Relaxed surfaces of CaY2O4 (Fd-3m)

Miller indices refer to the conventional cell with roughly a = 9.7 Å. A slab's termination, or an adsorbate's site, needn't be the most stable one. Unless it was free, the lattice is the bulk crystal's, which may come from another functional.

A (100) slab (12 Ca, 48 O and 24 Y atoms), relaxed in r2SCAN with the first 30 atoms held:
84
Lattice="6.788 0 0 0 13.5761 0 0 0 29.6996" pbc="T T F"
Ca 3.394 5.091 12.45
Ca 3.394 11.879 12.45
O 1.521 1.697 13.525
O 5.267 1.697 13.525
O 1.521 8.485 13.525
O 5.267 8.485 13.525
Y 0 0 13.65
Y 0 3.394 13.65
Y 0 6.788 13.65
Y 0 10.182 13.65
O 1.521 5.091 13.774
O 5.267 5.091 13.774
O 1.521 11.879 13.774
O 5.267 11.879 13.774
Ca 3.394 1.697 14.85
Ca 3.394 8.485 14.85
O 0 3.57 15.925
O 0 6.612 15.925
O 0 10.358 15.925
O 0 13.4 15.925
Y 1.697 5.091 16.05
Y 5.091 5.091 16.05
Y 1.697 11.879 16.05
Y 5.091 11.879 16.05
O 3.394 3.57 16.174
O 3.394 6.612 16.174
O 3.394 10.358 16.174
O 3.394 13.4 16.174
Ca 0 1.697 17.25
Ca 0 8.485 17.25
O 5.016 5.092 8.75
O 1.773 5.092 8.75
O 1.985 11.88 8.827
O 4.804 11.88 8.827
Y 3.394 10.23 8.903
Y 3.394 13.53 8.903
O 1.89 1.867 9.021
O 4.899 1.867 9.021
Ca 0.001 3.436 9.022
Y 3.395 3.485 9.023
Ca 0 6.749 9.02
Y 3.395 6.699 9.022
O 1.889 8.317 9.021
O 4.9 8.317 9.021
Ca 0 11.879 9.918
O 3.394 0.135 11.081
O 3.394 10.047 11.081
O 3.395 3.208 11.176
O 3.395 6.974 11.176
Y 1.696 1.637 11.273
Y 5.093 1.637 11.273
O 0 3.076 11.301
O 0 7.106 11.3
Y 1.696 8.545 11.273
Y 5.093 8.545 11.273
O 0.001 0.123 11.395
O 0.001 10.06 11.395
O 4.959 5.091 18.325
O 4.802 11.879 18.25
Y 3.353 0.02 18.416
O 1.917 5.091 18.362
Y 3.353 10.161 18.416
O 1.822 11.879 18.447
O 1.882 1.717 18.543
Y 3.446 3.425 18.513
Y 3.446 6.757 18.513
O 1.882 8.465 18.543
O 4.955 1.595 18.578
O 4.955 8.586 18.578
Ca 6.527 11.879 19.561
Ca 6.787 5.091 19.791
O 3.37 0.084 20.706
Y 1.684 1.745 20.737
O 3.498 2.957 20.673
O 3.498 7.225 20.673
Y 1.684 8.436 20.737
O 3.37 10.098 20.706
Y 5.187 1.58 20.757
O 6.773 3.053 20.799
O 6.773 7.129 20.799
Y 5.187 8.601 20.757
O 0.234 0.034 20.92
O 0.234 10.148 20.92
Ca 2.121 11.879 21.178

A (310) slab (14 Ca, 56 O and 28 Y atoms), relaxed in r2SCAN:
98
Lattice="9.5997 0 0 0 15.1785 0 0 0 27.1277" pbc="T T F"
O 3.918 4.07 8.004
Y 4.659 6.071 8.337
O 2.499 6.493 8.298
O 6.819 6.32 8.456
Ca 1.717 4.591 8.9
O 4.658 8.542 8.91
Y 2.427 8.45 9.031
Y 2.351 0.593 9.218
O 4.36 0.682 9.194
Ca 7.05 8.413 9.198
O 0.037 8.649 9.215
Y 4.807 2.948 9.572
O 7.287 10.845 9.739
O 2.253 2.551 9.842
O 6.971 3.075 9.78
O 2.313 10.547 9.87
Ca 4.827 10.676 9.933
Y 9.589 10.735 9.884
Y 7.28 5.204 10.206
O 4.931 5.165 10.364
O 9.475 12.876 10.466
O 0.013 5.317 10.558
O 5.062 12.859 10.814
Y 7.311 12.862 10.763
O 2.464 0.04 11.224
O 7.432 7.286 11.204
Y 0.048 7.542 11.162
O 2.294 7.825 11.154
Y 4.812 15.05 11.275
Ca 7.834 1.877 11.36
O 7.033 14.997 11.476
O 4.688 2.1 11.805
Ca 3.637 6.125 11.937
O 0.098 9.853 11.875
Y 2.347 9.945 12.044
Y 2.436 2.219 12.084
O 4.596 10.118 12.145
Ca 1.126 13.62 12.162
O 0.21 2.308 12.29
Y 0.082 4.545 12.685
O 2.381 4.366 12.823
O 7.387 4.518 12.785
O 7.11 12.376 12.878
O 2.512 12.033 12.972
Y 4.797 12.187 12.996
O 9.462 6.714 13.291
Y 7.171 6.759 13.337
O 4.907 14.394 13.467
Ca 5.749 3.036 13.564
Ca 8.362 10.625 13.564
O 4.907 6.856 13.66
Y 7.171 14.491 13.791
O 9.462 14.535 13.837
Y 4.797 9.063 14.132
O 2.512 9.217 14.156
O 7.387 1.553 14.343
O 2.381 1.706 14.305
O 7.11 8.874 14.25
Y 0.082 1.526 14.443
O 0.21 3.764 14.838
Y 2.436 3.852 15.044
Ca 1.126 7.63 14.966
O 4.596 11.132 14.983
Y 2.347 11.305 15.084
Ca 3.637 15.124 15.19
O 4.688 3.971 15.322
O 0.098 11.397 15.253
O 7.033 6.253 15.652
Ca 7.834 4.195 15.767
O 2.464 6.032 15.903
Y 4.812 6.2 15.853
O 7.432 13.964 15.924
O 2.294 13.425 15.974
Y 0.048 13.708 15.965
O 5.062 8.391 16.314
Y 7.311 8.388 16.364
O 0.013 0.755 16.57
O 9.475 8.374 16.662
O 4.931 0.906 16.764
Y 7.28 0.867 16.921
Y 9.589 10.514 17.244
Ca 4.827 10.574 17.195
O 6.971 2.997 17.347
O 2.253 3.521 17.286
O 2.313 10.703 17.258
O 7.287 10.405 17.389
Y 4.807 3.123 17.555
O 4.36 5.39 17.934
Y 2.351 5.479 17.91
O 0.037 12.601 17.912
Ca 7.05 12.837 17.93
Y 2.427 12.8 18.097
Ca 1.717 1.48 18.228
O 4.658 12.708 18.218
O 6.819 14.93 18.672
Y 4.659 0 18.79
O 2.499 14.756 18.83
O 3.918 2.001 19.123
